Relaxed structures: Pm-3m ScRh3(110) on Pmc21 AlGaN2(100) [wurtzite (11-20)]

4 cells of ScRh3(110) on 3 of AlGaN2(100), with [1-10] along [010]; the film is strained by −1.2% and −1.9% in the plane and +1.5% along its normal. The learned potential PET-MAD placed the film on the substrate, for up to three pairs of terminations. DFT then relaxed up to 6 Å on each side of the interface, with the rest of the substrate held and the rest of the film rigid, and the same atoms of each slab alone.

The interface (36 Al, 36 Ga, 72 N, 60 Rh and 20 Sc atoms), relaxed in r2SCAN+rVV10:
224
Lattice="0 5.4351 0 -15.2632 0 0 0 0 44.8" pbc="T T F"
N -12.029 1.844 6.614
N -6.941 1.844 6.614
N -1.853 1.844 6.614
N -14.574 3.591 6.614
N -9.486 3.591 6.614
N -4.398 3.591 6.614
Al -10.269 1.993 6.825
Al -5.181 1.993 6.825
Al -0.094 1.993 6.825
Al -12.814 3.441 6.829
Al -7.726 3.441 6.829
Al -2.639 3.441 6.829
Ga -12.71 0.9 8.13
Ga -7.622 0.9 8.13
Ga -2.534 0.9 8.13
Ga -15.253 4.534 8.131
Ga -10.166 4.534 8.131
Ga -5.078 4.534 8.131
N -14.666 0.937 8.182
N -9.578 0.937 8.182
N -4.49 0.937 8.182
N -12.123 4.497 8.184
N -7.035 4.497 8.184
N -1.947 4.497 8.184
N -12.069 1.841 9.748
N -6.981 1.841 9.748
N -1.893 1.841 9.748
N -14.613 3.593 9.748
N -9.526 3.593 9.748
N -4.438 3.593 9.748
Al -15.261 1.819 9.772
Al -10.173 1.819 9.772
Al -5.085 1.819 9.772
Al -12.718 3.615 9.773
Al -7.63 3.615 9.773
Al -2.542 3.615 9.773
N -14.675 0.94 11.325
Ga -12.716 0.913 11.322
N -9.587 0.94 11.325
Ga -7.629 0.913 11.322
N -4.5 0.94 11.325
Ga -2.541 0.913 11.322
Ga -15.26 4.521 11.322
N -12.131 4.494 11.326
Ga -10.172 4.521 11.322
N -7.043 4.494 11.326
Ga -5.084 4.521 11.322
N -1.956 4.494 11.326
Al -10.176 1.816 12.891
Al -5.088 1.816 12.891
Al 0 1.816 12.891
N -12.064 1.854 12.891
N -6.976 1.854 12.891
N -1.889 1.854 12.891
N -14.608 3.581 12.891
Al -12.72 3.619 12.891
N -9.52 3.581 12.891
Al -7.632 3.619 12.891
N -4.433 3.581 12.891
Al -2.544 3.619 12.891
N -14.683 0.944 14.461
Ga -12.722 0.915 14.461
N -9.595 0.944 14.461
Ga -7.634 0.915 14.461
N -4.507 0.944 14.461
Ga -2.546 0.915 14.461
N -12.139 4.491 14.461
Ga -10.178 4.52 14.461
N -7.051 4.491 14.461
Ga -5.09 4.52 14.461
N -1.963 4.491 14.461
Ga -0.002 4.52 14.461
Al -10.176 1.816 16.032
Al -5.088 1.816 16.032
Al 0 1.816 16.032
N -12.064 1.854 16.032
N -6.976 1.854 16.032
N -1.889 1.854 16.032
N -14.608 3.581 16.032
Al -12.72 3.619 16.032
N -9.52 3.581 16.032
Al -7.632 3.619 16.032
N -4.433 3.581 16.032
Al -2.544 3.619 16.032
N -14.683 0.944 17.603
Ga -12.722 0.915 17.603
N -9.595 0.944 17.603
Ga -7.634 0.915 17.603
N -4.507 0.944 17.603
Ga -2.546 0.915 17.603
N -12.139 4.491 17.603
Ga -10.178 4.52 17.603
N -7.051 4.491 17.603
Ga -5.09 4.52 17.603
N -1.963 4.491 17.603
Ga -0.002 4.52 17.603
N -12.067 1.843 19.181
Al -10.178 1.815 19.172
N -6.98 1.849 19.174
Al -5.088 1.822 19.18
Al 0.002 1.819 19.165
N -1.891 1.853 19.167
N -14.612 3.586 19.174
Al -12.72 3.613 19.18
N -9.522 3.582 19.167
Al -7.63 3.616 19.165
N -4.435 3.592 19.181
Al -2.546 3.62 19.172
N -14.673 0.939 20.72
N -9.596 0.943 20.747
Ga -7.636 0.907 20.737
Ga -2.552 0.908 20.718
Ga -10.184 4.527 20.718
N -7.042 4.496 20.72
N -1.965 4.492 20.748
Ga -0.004 4.528 20.738
Ga -12.723 0.896 20.752
N -4.505 0.961 20.762
N -12.136 4.473 20.762
Ga -5.091 4.539 20.752
Al -15.227 1.835 22.282
N -12.081 1.832 22.331
Al -10.204 1.834 22.315
N -6.969 1.846 22.304
N -1.841 1.873 22.264
N -14.601 3.588 22.304
N -9.473 3.562 22.264
Al -7.596 3.6 22.282
N -4.449 3.602 22.331
Al -2.573 3.601 22.315
Al -5.086 1.844 22.358
Al -12.717 3.591 22.359
Ga -2.47 0.852 23.716
Ga -10.102 4.582 23.716
N -14.617 0.869 23.75
N -6.986 4.565 23.751
Ga -12.67 0.848 23.933
Ga -7.696 0.939 23.852
N -9.637 0.97 23.865
N -4.399 0.977 23.857
N -12.031 4.456 23.86
N -2.005 4.464 23.866
Ga -0.064 4.496 23.852
Ga -5.039 4.586 23.933
Rh -10.873 1.399 25.627
Rh -3.244 4.027 25.625
Rh -14.785 1.29 25.704
Rh -7.154 4.135 25.701
Rh -3.592 1.42 25.765
Rh -11.217 4.005 25.766
Rh -7.102 1.625 26.049
Rh -14.736 3.799 26.048
Sc -9.12 5.433 27.018
Sc -1.491 5.426 27.015
Rh -1.475 2.657 27.089
Rh -9.105 2.767 27.089
Rh -12.835 2.608 27.176
Rh -5.203 2.816 27.178
Sc -12.9 5.433 27.166
Sc -5.269 5.424 27.169
Rh -14.833 1.343 28.542
Rh -10.962 1.323 28.514
Rh -3.35 1.342 28.533
Rh -10.982 4.082 28.532
Rh -7.202 4.08 28.543
Rh -3.33 4.1 28.515
Rh -7.207 1.322 28.638
Rh -14.838 4.102 28.637
Rh -1.462 0.004 29.914
Sc -12.888 2.702 29.908
Sc -9.104 2.716 29.907
Sc -5.256 2.721 29.909
Sc -1.472 2.708 29.907
Rh -12.905 5.431 29.93
Rh -9.094 5.42 29.915
Rh -5.273 5.428 29.931
Rh -14.809 1.353 31.315
Rh -10.994 1.353 31.315
Rh -7.178 1.353 31.315
Rh -3.362 1.353 31.315
Rh -14.809 4.07 31.315
Rh -10.994 4.07 31.315
Rh -7.178 4.07 31.315
Rh -3.362 4.07 31.315
Rh -12.902 2.712 32.711
Rh -9.086 2.712 32.711
Rh -5.27 2.712 32.711
Rh -1.454 2.712 32.711
Sc -12.902 5.429 32.711
Sc -9.086 5.429 32.711
Sc -5.27 5.429 32.711
Sc -1.454 5.429 32.711
Rh -14.81 1.345 34.094
Rh -10.994 1.345 34.094
Rh -7.178 1.345 34.094
Rh -3.362 1.345 34.094
Rh -14.809 4.073 34.094
Rh -10.993 4.073 34.094
Rh -7.178 4.073 34.094
Rh -3.362 4.073 34.094
Sc -12.901 2.713 35.455
Sc -9.085 2.713 35.455
Sc -5.269 2.713 35.455
Sc -1.453 2.713 35.455
Rh -12.899 5.428 35.526
Rh -9.083 5.428 35.526
Rh -5.268 5.428 35.526
Rh -1.452 5.428 35.526
Rh -14.807 1.363 36.886
Rh -10.991 1.363 36.886
Rh -7.175 1.363 36.886
Rh -3.36 1.363 36.886
Rh -14.807 4.056 36.886
Rh -10.991 4.056 36.886
Rh -7.175 4.056 36.886
Rh -3.359 4.056 36.886
Rh -12.897 2.709 38.167
Rh -9.081 2.709 38.167
Rh -5.265 2.709 38.167
Rh -1.45 2.709 38.167
Sc -12.897 5.431 38.194
Sc -9.081 5.431 38.194
Sc -5.265 5.431 38.194
Sc -1.449 5.431 38.194

The strained slab of Pm-3m ScRh3(110) alone (60 Rh and 20 Sc atoms), relaxed in r2SCAN+rVV10:
80
Lattice="0 5.4351 0 -15.2632 0 0 0 0 25.6" pbc="T T F"
Rh -14.811 1.356 6.655
Rh -10.996 1.356 6.655
Rh -7.179 1.356 6.654
Rh -3.364 1.356 6.654
Rh -14.81 4.063 6.655
Rh -10.995 4.063 6.655
Rh -7.179 4.063 6.656
Rh -3.363 4.063 6.656
Rh -12.903 2.71 7.857
Rh -9.087 2.71 7.857
Rh -5.271 2.71 7.857
Rh -1.455 2.71 7.857
Sc -12.903 5.428 7.929
Sc -9.087 5.428 7.927
Sc -5.271 5.428 7.929
Sc -1.455 5.428 7.927
Rh -14.811 1.339 9.308
Rh -10.995 1.339 9.308
Rh -7.179 1.339 9.308
Rh -3.363 1.339 9.308
Rh -14.811 4.081 9.308
Rh -10.995 4.081 9.308
Rh -7.179 4.081 9.308
Rh -3.363 4.081 9.308
Sc -12.903 2.71 10.665
Sc -9.087 2.71 10.665
Sc -5.271 2.71 10.665
Sc -1.456 2.71 10.665
Rh -12.903 5.428 10.705
Rh -9.087 5.428 10.705
Rh -5.271 5.428 10.705
Rh -1.455 5.428 10.705
Rh -14.811 1.351 12.071
Rh -10.995 1.351 12.071
Rh -7.179 1.351 12.071
Rh -3.364 1.351 12.071
Rh -14.811 4.068 12.071
Rh -10.995 4.068 12.071
Rh -7.179 4.068 12.071
Rh -3.364 4.068 12.071
Rh -12.903 2.71 13.467
Rh -9.087 2.71 13.467
Rh -5.271 2.71 13.467
Rh -1.456 2.71 13.467
Sc -12.903 5.427 13.467
Sc -9.087 5.427 13.467
Sc -5.271 5.427 13.467
Sc -1.456 5.427 13.467
Rh -14.811 1.343 14.85
Rh -10.995 1.343 14.85
Rh -7.18 1.343 14.85
Rh -3.364 1.343 14.85
Rh -14.811 4.071 14.85
Rh -10.995 4.071 14.85
Rh -7.179 4.071 14.85
Rh -3.363 4.071 14.85
Sc -12.902 2.711 16.211
Sc -9.086 2.711 16.211
Sc -5.271 2.711 16.211
Sc -1.455 2.711 16.211
Rh -12.901 5.426 16.283
Rh -9.085 5.426 16.283
Rh -5.269 5.426 16.283
Rh -1.453 5.426 16.283
Rh -14.809 1.361 17.642
Rh -10.993 1.361 17.642
Rh -7.177 1.361 17.642
Rh -3.361 1.361 17.642
Rh -14.808 4.054 17.642
Rh -10.992 4.054 17.642
Rh -7.177 4.054 17.642
Rh -3.361 4.054 17.642
Rh -12.898 2.707 18.923
Rh -9.083 2.707 18.923
Rh -5.267 2.707 18.923
Rh -1.451 2.707 18.923
Sc -12.898 5.429 18.95
Sc -9.082 5.429 18.95
Sc -5.266 5.429 18.95
Sc -1.451 5.429 18.95

The interface (36 Al, 36 Ga, 72 N, 60 Rh and 20 Sc atoms), relaxed in r2SCAN+rVV10:
224
Lattice="0 5.4351 0 -15.2632 0 0 0 0 44.8" pbc="T T F"
N -14.648 0.947 6.634
N -9.56 0.947 6.634
N -4.472 0.947 6.634
N -12.105 4.485 6.634
N -7.017 4.485 6.634
N -1.93 4.485 6.634
Ga -12.839 0.736 6.814
Ga -7.752 0.736 6.814
Ga -2.664 0.736 6.814
Ga -10.296 4.695 6.813
Ga -5.208 4.695 6.813
Ga -0.12 4.695 6.813
Al -15.259 1.836 8.142
Al -10.171 1.836 8.142
Al -5.084 1.836 8.142
Al -12.718 3.597 8.14
Al -7.631 3.597 8.14
Al -2.543 3.597 8.14
N -12.06 1.845 8.166
N -6.972 1.845 8.166
N -1.884 1.845 8.166
N -14.607 3.588 8.167
N -9.519 3.588 8.167
N -4.431 3.588 8.167
N -14.685 0.953 9.743
N -9.597 0.953 9.743
N -4.509 0.953 9.743
N -12.142 4.481 9.743
N -7.054 4.481 9.743
N -1.966 4.481 9.743
Ga -12.723 0.906 9.767
Ga -7.635 0.906 9.767
Ga -2.547 0.906 9.767
Ga -10.18 4.528 9.767
Ga -5.092 4.528 9.767
Ga -0.004 4.528 9.767
N -12.069 1.85 11.317
Al -10.177 1.818 11.318
N -6.981 1.85 11.317
Al -5.09 1.818 11.318
N -1.894 1.85 11.317
Al -0.002 1.818 11.318
N -14.614 3.585 11.317
Al -12.722 3.617 11.318
N -9.526 3.585 11.317
Al -7.634 3.617 11.318
N -4.438 3.585 11.317
Al -2.546 3.617 11.318
N -14.683 0.944 12.886
Ga -12.722 0.915 12.886
N -9.595 0.944 12.886
Ga -7.634 0.915 12.886
N -4.507 0.944 12.886
Ga -2.546 0.915 12.886
N -12.139 4.491 12.886
Ga -10.178 4.52 12.886
N -7.051 4.491 12.886
Ga -5.09 4.52 12.886
N -1.963 4.491 12.886
Ga -0.002 4.52 12.886
Al -10.176 1.816 14.457
Al -5.088 1.816 14.457
Al 0 1.816 14.457
N -12.064 1.854 14.457
N -6.976 1.854 14.457
N -1.889 1.854 14.457
N -14.608 3.581 14.457
Al -12.72 3.619 14.457
N -9.52 3.581 14.457
Al -7.632 3.619 14.457
N -4.433 3.581 14.457
Al -2.544 3.619 14.457
N -14.683 0.944 16.027
Ga -12.722 0.915 16.027
N -9.595 0.944 16.027
Ga -7.634 0.915 16.027
N -4.507 0.944 16.027
Ga -2.546 0.915 16.027
N -12.139 4.491 16.027
Ga -10.178 4.52 16.027
N -7.051 4.491 16.027
Ga -5.09 4.52 16.027
N -1.963 4.491 16.027
Ga -0.002 4.52 16.027
Al -10.176 1.816 17.598
Al -5.088 1.816 17.598
Al 0 1.816 17.598
N -12.064 1.854 17.598
N -6.976 1.854 17.598
N -1.889 1.854 17.598
N -14.608 3.581 17.598
Al -12.72 3.619 17.598
N -9.52 3.581 17.598
Al -7.632 3.619 17.598
N -4.433 3.581 17.598
Al -2.544 3.619 17.598
N -14.676 0.947 19.171
Ga -12.72 0.912 19.168
N -9.589 0.939 19.163
Ga -7.63 0.911 19.178
N -4.501 0.942 19.159
Ga -2.542 0.914 19.163
Ga -15.261 4.524 19.178
N -12.132 4.493 19.158
Ga -10.173 4.521 19.163
N -7.044 4.489 19.171
Ga -5.088 4.523 19.168
N -1.957 4.496 19.163
Al -15.258 1.832 20.743
N -12.066 1.841 20.741
Al -10.172 1.819 20.727
Al -5.085 1.826 20.716
N -1.882 1.854 20.721
Al -12.717 3.609 20.716
N -9.513 3.581 20.721
Al -7.625 3.603 20.743
N -4.433 3.594 20.741
Al -2.54 3.616 20.727
N -6.976 1.833 20.759
N -14.607 3.603 20.759
Ga -12.735 0.879 22.318
N -9.583 0.942 22.293
N -4.453 0.944 22.262
Ga -2.511 0.895 22.29
N -14.678 0.958 22.318
N -12.084 4.492 22.262
Ga -10.143 4.541 22.29
N -7.046 4.478 22.318
N -1.952 4.494 22.293
Ga -5.103 4.557 22.318
Ga -7.632 0.883 22.362
Ga 0 4.553 22.362
Al -5.042 1.913 23.714
Al -12.674 3.523 23.714
Al -10.225 1.828 23.824
N -1.827 1.907 23.763
N -9.458 3.529 23.763
Al -2.593 3.608 23.824
N -12.095 1.79 23.881
N -6.884 1.819 23.855
Al -15.217 1.894 23.885
Al -7.586 3.542 23.885
N -14.516 3.616 23.854
N -4.463 3.646 23.881
Rh -13.394 1.344 25.608
Rh -5.762 4.093 25.607
Rh -2.064 1.452 25.717
Rh -9.696 3.985 25.717
Rh -6.083 1.286 25.774
Rh -13.716 4.151 25.773
Rh -9.673 1.069 26.022
Rh -2.041 4.368 26.022
Sc -11.662 2.715 27.04
Sc -4.03 2.723 27.041
Rh -4.027 0.054 27.096
Rh -0.123 0.12 27.134
Rh -7.755 5.318 27.134
Rh -11.659 5.383 27.096
Sc -7.817 2.7 27.15
Sc -0.185 2.737 27.151
Rh -13.521 1.392 28.508
Rh -5.911 1.367 28.528
Rh -2.118 1.369 28.532
Rh -5.89 4.045 28.508
Rh -13.542 4.07 28.529
Rh -9.75 4.068 28.532
Rh -9.755 1.388 28.625
Rh -2.123 4.049 28.626
Sc -4.024 0.005 29.9
Sc -0.178 0.013 29.891
Rh -11.643 2.729 29.91
Rh -7.826 2.72 29.92
Rh -4.012 2.708 29.91
Rh -0.194 2.717 29.921
Sc -11.656 5.433 29.9
Sc -7.81 5.425 29.891
Rh -13.546 1.36 31.304
Rh -9.73 1.36 31.304
Rh -5.914 1.36 31.304
Rh -2.099 1.36 31.304
Rh -13.546 4.077 31.304
Rh -9.73 4.077 31.304
Rh -5.914 4.077 31.304
Rh -2.099 4.077 31.304
Rh -11.638 0.001 32.7
Rh -7.822 0.001 32.7
Rh -4.006 0.001 32.7
Rh -0.191 0.001 32.7
Sc -11.638 2.719 32.7
Sc -7.822 2.719 32.7
Sc -4.006 2.719 32.7
Sc -0.191 2.719 32.7
Rh -13.546 1.363 34.084
Rh -9.73 1.363 34.084
Rh -5.914 1.363 34.084
Rh -2.098 1.363 34.084
Rh -13.546 4.069 34.083
Rh -9.73 4.069 34.083
Rh -5.915 4.069 34.083
Rh -2.099 4.069 34.083
Sc -11.637 0.002 35.444
Sc -7.821 0.002 35.444
Sc -4.006 0.002 35.444
Sc -0.19 0.002 35.444
Rh -11.636 2.717 35.516
Rh -7.82 2.717 35.516
Rh -4.004 2.717 35.516
Rh -0.188 2.717 35.516
Rh -13.543 1.346 36.876
Rh -9.727 1.346 36.876
Rh -5.912 1.346 36.876
Rh -2.096 1.346 36.876
Rh -13.543 4.087 36.876
Rh -9.728 4.087 36.876
Rh -5.912 4.087 36.876
Rh -2.096 4.087 36.876
Sc -11.633 2.72 38.183
Sc -7.817 2.72 38.183
Sc -4.002 2.72 38.183
Sc -0.186 2.72 38.183
Rh -11.633 5.434 38.157
Rh -7.818 5.434 38.157
Rh -4.002 5.434 38.157
Rh -0.186 5.434 38.157

The interface (36 Al, 36 Ga, 72 N, 60 Rh and 20 Sc atoms), relaxed in r2SCAN+rVV10:
224
Lattice="0 5.4351 0 -15.2632 0 0 0 0 44.8" pbc="T T F"
N -12.029 1.844 6.662
N -6.941 1.844 6.662
N -1.853 1.844 6.662
N -14.574 3.591 6.663
N -9.486 3.591 6.663
N -4.398 3.591 6.663
Al -10.269 1.993 6.874
Al -5.181 1.993 6.874
Al -0.094 1.993 6.874
Al -12.814 3.441 6.877
Al -7.726 3.441 6.877
Al -2.639 3.441 6.877
N -14.666 0.937 8.23
Ga -12.71 0.9 8.179
N -9.578 0.937 8.23
Ga -7.622 0.9 8.179
N -4.49 0.937 8.23
Ga -2.534 0.9 8.179
Ga -15.253 4.534 8.18
N -12.123 4.497 8.232
Ga -10.166 4.534 8.18
N -7.035 4.497 8.232
Ga -5.078 4.534 8.18
N -1.947 4.497 8.232
Al -15.261 1.819 9.821
N -12.069 1.841 9.796
Al -10.173 1.819 9.821
N -6.981 1.841 9.796
Al -5.085 1.819 9.821
N -1.893 1.841 9.796
N -14.613 3.593 9.796
Al -12.718 3.615 9.822
N -9.526 3.593 9.796
Al -7.63 3.615 9.822
N -4.438 3.593 9.796
Al -2.542 3.615 9.822
N -14.675 0.94 11.374
Ga -12.716 0.913 11.371
N -9.587 0.94 11.374
Ga -7.629 0.913 11.371
N -4.5 0.94 11.374
Ga -2.541 0.913 11.371
Ga -15.26 4.521 11.37
N -12.131 4.494 11.374
Ga -10.172 4.521 11.37
N -7.043 4.494 11.374
Ga -5.084 4.521 11.37
N -1.956 4.494 11.374
Al -10.176 1.816 12.939
Al -5.088 1.816 12.939
Al 0 1.816 12.939
N -12.064 1.854 12.939
N -6.976 1.854 12.939
N -1.889 1.854 12.939
N -14.608 3.581 12.939
Al -12.72 3.619 12.939
N -9.52 3.581 12.939
Al -7.632 3.619 12.939
N -4.433 3.581 12.939
Al -2.544 3.619 12.939
N -14.683 0.944 14.51
Ga -12.722 0.915 14.51
N -9.595 0.944 14.51
Ga -7.634 0.915 14.51
N -4.507 0.944 14.51
Ga -2.546 0.915 14.51
N -12.139 4.491 14.51
Ga -10.178 4.52 14.51
N -7.051 4.491 14.51
Ga -5.09 4.52 14.51
N -1.963 4.491 14.51
Ga -0.002 4.52 14.51
Al -10.176 1.816 16.081
Al -5.088 1.816 16.081
Al 0 1.816 16.081
N -12.064 1.854 16.081
N -6.976 1.854 16.081
N -1.889 1.854 16.081
N -14.608 3.581 16.081
Al -12.72 3.619 16.081
N -9.52 3.581 16.081
Al -7.632 3.619 16.081
N -4.433 3.581 16.081
Al -2.544 3.619 16.081
N -14.683 0.944 17.651
Ga -12.722 0.915 17.651
N -9.595 0.944 17.651
Ga -7.634 0.915 17.651
N -4.507 0.944 17.651
Ga -2.546 0.915 17.651
N -12.139 4.491 17.651
Ga -10.178 4.52 17.651
N -7.051 4.491 17.651
Ga -5.09 4.52 17.651
N -1.963 4.491 17.651
Ga -0.002 4.52 17.651
Al -10.175 1.817 19.224
N -6.991 1.833 19.237
Al -5.1 1.814 19.212
N -1.897 1.849 19.222
Al -0.006 1.829 19.232
N -12.068 1.859 19.205
N -14.622 3.602 19.237
Al -12.732 3.622 19.212
N -9.528 3.586 19.222
Al -7.638 3.606 19.232
N -4.437 3.577 19.205
Al -2.544 3.618 19.224
Ga -12.735 0.915 20.752
N -9.598 0.94 20.792
Ga -7.646 0.876 20.822
N -4.522 0.936 20.769
Ga -2.562 0.91 20.786
N -14.686 0.984 20.814
N -12.154 4.499 20.77
Ga -10.194 4.526 20.787
N -7.055 4.451 20.814
Ga -5.103 4.52 20.752
N -1.966 4.496 20.791
Ga -0.015 4.559 20.822
Al -5.157 1.819 22.326
N -12.022 1.891 22.285
N -4.391 3.544 22.284
Al -12.789 3.616 22.326
Al -10.136 1.836 22.374
N -7.034 1.784 22.417
N -1.895 1.826 22.365
Al -0.007 1.868 22.42
N -9.526 3.611 22.366
Al -7.638 3.567 22.42
Al -2.505 3.601 22.373
N -14.666 3.651 22.419
Ga -12.669 0.849 23.712
Ga -5.035 4.585 23.713
Ga -2.695 0.878 23.859
N -4.592 0.984 23.855
N -12.224 4.448 23.858
Ga -10.327 4.562 23.859
N -9.592 1.018 23.974
N -14.577 1.11 23.963
N -6.944 4.321 23.966
N -1.963 4.421 23.972
Ga -7.623 0.765 24.097
Ga -15.258 4.672 24.097
Sc -13.6 2.62 25.746
Sc -5.99 2.849 25.746
Rh -5.799 0.15 25.797
Sc -9.649 2.464 25.778
Sc -2.019 2.985 25.777
Rh -13.438 5.317 25.803
Rh -1.878 0.197 25.958
Rh -9.513 5.254 25.957
Rh -11.549 1.31 27.108
Rh -3.918 4.15 27.105
Rh -7.72 1.407 27.172
Rh -3.907 1.411 27.186
Rh -0.088 4.048 27.172
Rh -11.538 4.051 27.187
Rh -0.072 1.33 27.283
Rh -7.704 4.131 27.287
Rh -13.41 2.698 28.527
Rh -5.778 2.763 28.527
Sc -5.789 0.045 28.576
Rh -9.642 2.746 28.56
Rh -2.011 2.713 28.56
Sc -13.424 5.416 28.577
Sc -9.658 0.048 28.658
Sc -2.027 5.413 28.655
Rh -11.548 1.369 29.977
Rh -7.699 1.383 29.963
Rh -3.91 1.373 29.972
Rh -0.076 1.359 29.977
Rh -11.542 4.087 29.972
Rh -7.707 4.102 29.978
Rh -3.917 4.091 29.976
Rh -0.067 4.077 29.963
Rh -13.441 0.013 31.355
Rh -9.625 0.013 31.355
Rh -5.809 0.013 31.355
Rh -1.993 0.013 31.355
Sc -13.441 2.73 31.355
Sc -9.625 2.73 31.355
Sc -5.809 2.73 31.355
Sc -1.993 2.73 31.355
Rh -11.533 1.371 32.751
Rh -7.717 1.371 32.751
Rh -3.901 1.371 32.751
Rh -0.086 1.371 32.751
Rh -11.533 4.089 32.751
Rh -7.717 4.089 32.751
Rh -3.901 4.089 32.751
Rh -0.086 4.089 32.751
Sc -13.44 0.017 34.139
Sc -9.624 0.017 34.139
Sc -5.808 0.017 34.139
Sc -1.992 0.017 34.139
Rh -13.44 2.732 34.121
Rh -9.624 2.732 34.121
Rh -5.808 2.732 34.121
Rh -1.993 2.732 34.121
Rh -11.532 1.384 35.517
Rh -7.716 1.384 35.517
Rh -3.9 1.384 35.517
Rh -0.084 1.384 35.517
Rh -11.531 4.079 35.518
Rh -7.715 4.079 35.518
Rh -3.899 4.079 35.518
Rh -0.084 4.079 35.518
Rh -13.44 0.014 36.944
Rh -9.624 0.014 36.944
Rh -5.808 0.014 36.944
Rh -1.992 0.014 36.944
Sc -13.438 2.734 36.898
Sc -9.623 2.734 36.898
Sc -5.807 2.734 36.898
Sc -1.991 2.734 36.898
Rh -11.531 1.341 38.17
Rh -7.715 1.341 38.17
Rh -3.899 1.341 38.17
Rh -0.083 1.341 38.17
Rh -11.533 4.117 38.17
Rh -7.717 4.117 38.17
Rh -3.902 4.117 38.17
Rh -0.086 4.117 38.17

The strained slab of Pm-3m ScRh3(110) alone (60 Rh and 20 Sc atoms), relaxed in r2SCAN+rVV10:
80
Lattice="0 5.4351 0 -15.2632 0 0 0 0 25.6" pbc="T T F"
Rh -13.509 0.015 6.681
Rh -9.694 0.016 6.681
Rh -5.878 0.015 6.681
Rh -2.062 0.015 6.681
Sc -13.508 2.735 6.668
Sc -9.693 2.734 6.668
Sc -5.877 2.735 6.668
Sc -2.061 2.735 6.668
Rh -11.601 1.357 7.944
Rh -7.786 1.357 7.944
Rh -3.97 1.357 7.944
Rh -0.154 1.358 7.944
Rh -11.601 4.108 7.945
Rh -7.786 4.108 7.945
Rh -3.97 4.108 7.945
Rh -0.154 4.108 7.945
Rh -13.51 2.733 9.325
Rh -9.694 2.733 9.325
Rh -5.878 2.733 9.325
Rh -2.062 2.733 9.325
Sc -13.51 0.017 9.383
Sc -9.694 0.017 9.383
Sc -5.878 0.017 9.383
Sc -2.062 0.017 9.383
Rh -11.602 1.381 10.754
Rh -7.786 1.381 10.754
Rh -3.97 1.381 10.754
Rh -0.154 1.381 10.754
Rh -11.602 4.086 10.754
Rh -7.786 4.086 10.754
Rh -3.97 4.086 10.754
Rh -0.154 4.086 10.754
Rh -13.51 0.016 12.136
Rh -9.694 0.016 12.136
Rh -5.878 0.016 12.136
Rh -2.063 0.016 12.136
Sc -13.51 2.734 12.136
Sc -9.694 2.734 12.136
Sc -5.878 2.734 12.136
Sc -2.063 2.734 12.136
Rh -11.602 1.375 13.532
Rh -7.786 1.375 13.532
Rh -3.97 1.375 13.532
Rh -0.155 1.375 13.532
Rh -11.602 4.092 13.532
Rh -7.786 4.092 13.532
Rh -3.97 4.092 13.532
Rh -0.155 4.092 13.532
Sc -13.509 0.021 14.92
Sc -9.693 0.021 14.92
Sc -5.877 0.021 14.92
Sc -2.062 0.021 14.92
Rh -13.509 2.735 14.903
Rh -9.693 2.735 14.903
Rh -5.878 2.735 14.903
Rh -2.062 2.735 14.903
Rh -11.601 1.387 16.298
Rh -7.785 1.387 16.298
Rh -3.969 1.387 16.298
Rh -0.154 1.387 16.298
Rh -11.6 4.082 16.299
Rh -7.784 4.082 16.299
Rh -3.968 4.082 16.299
Rh -0.153 4.082 16.299
Rh -13.509 0.018 17.725
Rh -9.693 0.018 17.725
Rh -5.877 0.018 17.725
Rh -2.061 0.018 17.725
Sc -13.508 2.737 17.679
Sc -9.692 2.737 17.679
Sc -5.876 2.737 17.679
Sc -2.06 2.737 17.679
Rh -11.6 1.344 18.951
Rh -7.784 1.344 18.951
Rh -3.968 1.344 18.951
Rh -0.152 1.344 18.951
Rh -11.602 4.12 18.951
Rh -7.787 4.12 18.951
Rh -3.971 4.12 18.951
Rh -0.155 4.12 18.951
